Relaxed structures: MnTiF6

In MnTiF6, every F atom was replaced by H, Cl or Br. Each began in the structure of MnTiF6, and the atoms and the lattice relaxed within its symmetry.

MnTiF6 (R-3), spin-polarized, relaxed in r2SCAN (VASP):
{"group": "R-3", "cell": {"a": 5.201, "c": 13.878}, "sites": [["F", "18f", 0.0194, 0.6231, 0.2453], ["Mn", "3a", 0, 0, 0], ["Ti", "3b", 0, 0, 0.5]]}

MnTiF6 (R-3), spin-polarized, relaxed in PBEsol (VASP):
{"group": "R-3", "cell": {"a": 5.34, "c": 13.721}, "sites": [["F", "18f", 0.0177, 0.5977, 0.2458], ["Mn", "3a", 0, 0, 0], ["Ti", "3b", 0, 0, 0.5]]}

MnTiH6 (R-3m), spin-polarized, unstable to distortion according to a learned potential, relaxed in r2SCAN (VASP):
{"group": "R-3m", "cell": {"a": 3.71, "c": 12.564}, "sites": [["H", "18h", 0.0208, 0.5104, 0.4289], ["Mn", "3a", 0, 0, 0], ["Ti", "3b", 0, 0, 0.5]]}

MnTiH6 (R-3m), spin-polarized, unstable to distortion according to a learned potential, relaxed in PBEsol (VASP):
{"group": "R-3m", "cell": {"a": 3.695, "c": 11.722}, "sites": [["H", "18h", 0.033, 0.5165, 0.4271], ["Mn", "3a", 0, 0, 0], ["Ti", "3b", 0, 0, 0.5]]}

MnTiCl6 (R-3), spin-polarized, relaxed in PBEsol (VASP):
{"group": "R-3", "cell": {"a": 6.046, "c": 16.414}, "sites": [["Cl", "18f", 0.0082, 0.6865, 0.5816], ["Mn", "3a", 0, 0, 0], ["Ti", "3b", 0, 0, 0.5]]}

MnTiBr6 (R-3), spin-polarized, relaxed in PBEsol (VASP):
{"group": "R-3", "cell": {"a": 6.401, "c": 17.381}, "sites": [["Br", "18f", 0.0026, 0.3229, 0.582], ["Mn", "3a", 0, 0, 0], ["Ti", "3b", 0, 0, 0.5]]}
